Relaxed structures: amorphous Ta88Sc12 oxide

A learned potential made each cell by melting and quenching, and DFT then relaxed it at 0 K.

A cell of the glass, with its volume free (O71Sc4Ta26), relaxed in r2SCAN+rVV10:
101
Lattice="11.1061 0 0 0 11.1061 0 0 0 11.1061" pbc="T T T"
O 8.108 1.829 0.123
O 2.125 4.273 0.171
O 6.613 10.784 0.31
O 1.464 7.312 0.508
Sc 11.014 8.738 0.606
Ta 8.511 11.096 0.563
Ta 6.818 3.201 1.18
O 5.527 1.941 1.317
O 0.021 3.621 1.349
Ta 1.725 0.138 1.43
O 10.644 10.752 1.408
O 3.661 10.92 1.449
O 9.794 7.481 1.511
Ta 5.371 9.923 1.469
O 6.596 6.442 1.653
O 1.707 9.31 1.681
O 2.233 1.931 1.958
O 8.555 3.493 2.044
Ta 1.995 3.929 2.236
O 4.318 8.283 2.163
O 8.395 0.258 2.406
O 2.395 5.821 2.351
O 6.818 8.982 2.363
Ta 2.463 7.7 2.563
O 6.159 4.052 2.697
Sc 4.23 1.506 2.831
O 5.6 11.005 3.016
O 3.644 3.576 3.13
Ta 10.016 3.705 3.178
Ta 9.617 7.399 3.337
Ta 6.083 7.453 3.387
O 1.056 0.033 3.477
O 9.906 5.547 3.482
O 0.555 7.802 3.471
Ta 10.19 11.059 3.473
O 10.329 1.856 3.554
O 9.289 9.357 3.597
O 0.866 3.939 3.676
O 4.885 6.071 3.759
O 7.798 7.042 4.015
Sc 7.273 10.359 4.105
Ta 5.095 4.241 4.373
O 2.765 7.871 4.365
O 3.276 0.678 4.619
O 5.245 2.248 4.568
O 8.57 0.672 4.811
O 5.765 8.696 4.791
O 9.213 3.497 5.071
O 6.715 4.632 5.339
O 10.193 7.562 5.313
O 10.723 10.991 5.417
Ta 1.041 8.013 5.461
Ta 1.593 0.452 5.675
O 3.916 4.814 5.818
O 1.823 9.672 5.822
O 6.253 11.049 5.797
Ta 9.745 1.698 5.9
O 0.504 2.073 5.935
O 7.953 9.269 5.914
Ta 4.642 1.001 6.046
O 1.771 6.588 6.398
Ta 8.08 4.515 6.609
Ta 8.978 8.035 6.844
Ta 5.891 9.245 6.755
O 2.887 1.349 6.94
O 4.641 7.593 6.931
O 8.992 6.082 6.972
O 4.341 10.339 6.997
O 5.236 2.464 7.129
Ta 3.552 6.151 7.167
O 10.896 8.765 7.16
O 8.964 2.913 7.37
O 9.477 0.677 7.639
O 7.1 7.785 7.671
O 1.03 0.057 7.785
O 6.963 4.429 8.048
O 4.363 4.902 8.447
O 9.004 9.05 8.537
Ta 10.681 10.218 8.492
O 6.385 9.924 8.576
Ta 5.384 3.297 8.807
O 2.62 6.776 8.801
Sc 2.33 1.312 8.986
O 6.909 1.967 9.033
Ta 8.729 1.919 9.135
O 0.963 2.689 9.275
O 4.022 2.284 9.545
Ta 7.33 8.64 9.6
O 0.426 5.518 9.827
O 9.509 3.484 9.909
O 7.431 6.728 9.93
O 0.305 9.325 9.896
O 9.628 0.344 9.969
Ta 0.183 3.821 10.487
Ta 2.259 6.099 10.491
O 1.657 0.454 10.735
O 6.176 4.287 10.793
O 5.784 8.369 10.906
O 8.614 9.261 10.991
O 4.08 6.201 11.085
Ta 5.972 6.35 11.083

A cell of the glass, with its volume free (O71Sc4Ta26), relaxed in r2SCAN+rVV10:
101
Lattice="11.2745 0 0 0 11.2745 0 0 0 11.2745" pbc="T T T"
O 5.735 1.55 0.052
Sc 8.427 5.867 0.156
O 4.683 6.49 0.209
O 5.728 9.297 0.535
O 11.235 9.088 0.631
O 8.465 10.561 0.719
O 2.329 4.772 0.95
O 9.099 7.463 1.177
O 0.684 6.631 1.299
O 4.548 3.685 1.53
O 6.153 0.054 1.811
O 9.974 0.751 1.927
Ta 5.301 1.913 2.018
O 8.145 5.133 1.953
Ta 10.638 7.757 2.025
O 3.618 10.15 2.193
O 6.921 2.799 2.345
O 3.409 1.615 2.501
Ta 5.459 9.578 2.605
O 0.809 3.32 2.652
O 5.067 7.724 2.66
Ta 8.819 10.456 2.711
O 0.962 0.529 2.792
Sc 2.74 3.764 2.759
O 7.374 9.27 2.918
O 10.232 9.341 3.159
Ta 11.023 2.013 3.304
O 9.402 3.014 3.408
Ta 7.832 4.074 3.433
Ta 2.57 11.178 3.391
O 3.21 5.637 3.493
O 10.372 6.571 3.559
O 6.154 5.208 3.796
O 5.476 1.474 3.947
Ta 4.786 6.396 3.924
O 8.546 0.287 4.139
O 1.678 9.691 4.316
O 5.2 10.157 4.375
O 2.973 3.429 4.821
O 3.149 0.522 5.085
O 0.187 1.92 5.087
O 8.748 4.976 5.143
O 7.023 3.191 5.176
Ta 10.346 6.136 5.383
Ta 5.064 0.544 5.488
O 4.941 7.27 5.612
O 0.358 7.583 5.652
O 10.568 10.58 5.805
O 0.202 4.782 5.851
Ta 0.681 9.382 5.898
Sc 8.862 0.333 6.098
O 6.771 0.18 6.432
O 9.22 2.244 6.488
Ta 3.436 3.437 6.55
Ta 7.963 3.738 6.645
O 4.657 2.052 6.7
Sc 11.171 2.998 6.749
O 9.265 7.117 6.7
O 4.35 5.042 6.927
O 2.155 9.591 7.065
O 4.644 10.499 7.127
O 7.044 5.402 7.303
Ta 5.615 6.565 7.26
O 1.9 3.016 7.605
O 6.774 8.272 7.555
O 8.423 10.231 7.647
O 9.62 4.309 7.875
O 10.862 8.983 7.871
O 7.013 2.76 8.031
Ta 9.039 8.434 8.016
Ta 6.388 10.252 8.021
Ta 3.126 10.238 8.53
O 10.976 2.218 8.726
O 2.751 0.758 8.767
O 4.77 6.995 8.847
O 6.23 0.51 9.228
O 4.68 9.463 9.373
Ta 1.63 2.14 9.593
Ta 10.075 3.747 9.669
O 9.499 7.998 9.749
O 1.795 9.68 9.73
O 7.121 9.571 9.803
Ta 6.77 2.594 9.865
O 2.761 5.55 9.928
O 0.807 7.253 9.934
O 10.311 10.72 9.929
O 0.77 3.971 9.972
Ta 11.271 9.017 10.03
O 5.483 3.948 10.116
O 8.124 3.921 10.24
O 3.085 2.916 10.438
O 7.092 6.886 10.362
Ta 5.538 7.809 10.472
O 8.164 1.198 10.552
O 10.296 5.394 10.705
O 0.753 1.141 10.92
Ta 1.08 5.695 10.93
Ta 3.935 4.639 11.096
Ta 6.789 10.986 11.105
Ta 10.034 0.775 11.263
O 10.051 2.646 11.255

A cell of the glass, with its volume free (O71Sc4Ta26), relaxed in r2SCAN+rVV10:
101
Lattice="10.9547 0 0 0 10.9547 0 0 0 10.9547" pbc="T T T"
Ta 9.353 3.072 0.176
O 9.404 6.565 0.151
O 5.794 3.765 0.342
O 3.032 5.365 0.299
O 9.256 0.898 0.484
O 1.897 10.609 0.599
Ta 3.99 3.756 0.734
Ta 10.73 10.626 0.67
O 3.08 2.161 0.787
O 9.949 8.993 0.794
O 6.769 10.021 0.777
O 8.311 4.154 1.159
Ta 2.876 7.201 1.207
O 10.911 2.857 1.334
O 0.974 7.133 1.267
O 6.942 1.499 1.433
O 4.953 7.257 1.398
O 7.915 7.687 1.745
O 4.108 10.815 1.67
Ta 10.15 6.988 1.901
Sc 6.868 3.383 2.307
Ta 6.055 0.127 2.498
O 2.736 8.623 2.521
O 0.448 10.785 2.498
O 4.51 3.815 2.579
Ta 6.285 7.527 2.637
Ta 2.331 10.452 2.552
O 10.448 5.284 2.664
O 3.03 6.051 2.837
O 6.831 5.628 3.021
O 9.024 2.648 3.2
Ta 10.819 3.348 3.242
O 5.568 9.225 3.318
O 5.209 1.559 3.422
O 1.861 3.353 3.387
O 10.144 8.149 3.353
O 7.542 10.952 3.574
O 2.747 0.919 3.7
Ta 3.552 2.592 3.91
O 6.88 3.463 4.42
O 5.406 6.995 4.42
Sc 8.772 1.165 4.537
O 10.922 1.678 4.586
Ta 3.409 6.281 4.603
O 7.428 8.412 4.74
Ta 6.402 5.151 4.851
O 9.873 10.328 4.948
O 10.63 4.146 5.02
O 4.522 4.792 5.124
O 9.26 6.486 5.093
Ta 9.299 8.488 5.128
O 1.699 10.078 5.128
O 3.446 8.133 5.195
O 1.836 5.763 5.38
Ta 5.607 8.867 5.522
O 4.984 10.682 5.485
O 3.492 2.593 5.745
Ta 10.828 5.796 5.818
O 0.398 7.769 5.835
Ta 0.446 0.409 5.922
O 7.447 1.418 6.04
O 7.148 5.838 6.418
Ta 2.035 8.675 6.531
Ta 6.123 0.562 6.89
O 1.519 1.612 6.946
O 6.67 9.657 6.902
O 5.299 7.566 7.04
O 9.167 8.784 6.988
O 9.947 0.463 7.246
O 0.86 9.84 7.447
O 3.587 9.477 7.456
O 10.306 5.518 7.551
O 4.93 2.016 7.654
Ta 3.017 2.513 7.675
O 2.323 4.319 7.689
O 2.595 7.182 7.841
Ta 6.556 6.342 8.194
Ta 10.016 9.851 8.4
O 6.587 4.557 8.593
O 6.801 0.611 8.681
Ta 4.272 8.267 8.813
O 4.635 6.179 8.953
O 8.231 6.766 8.965
Ta 2.83 5.501 9.112
O 10.537 8.056 9.085
O 2.816 1.259 9.155
Sc 5.952 2.899 9.351
Ta 10.197 6.19 9.358
O 3.81 3.69 9.512
O 6.144 8.013 9.457
O 1.071 5.819 9.695
O 8.458 9.956 9.655
O 9.936 4.234 9.843
O 0.097 10.766 9.769
O 4.245 9.838 9.906
O 7.842 2.362 10.063
O 3.069 7.688 10.329
Ta 7.348 0.489 10.545
O 5.351 1.19 10.519
Sc 7.96 8.202 10.628
Ta 3.588 0.458 10.682
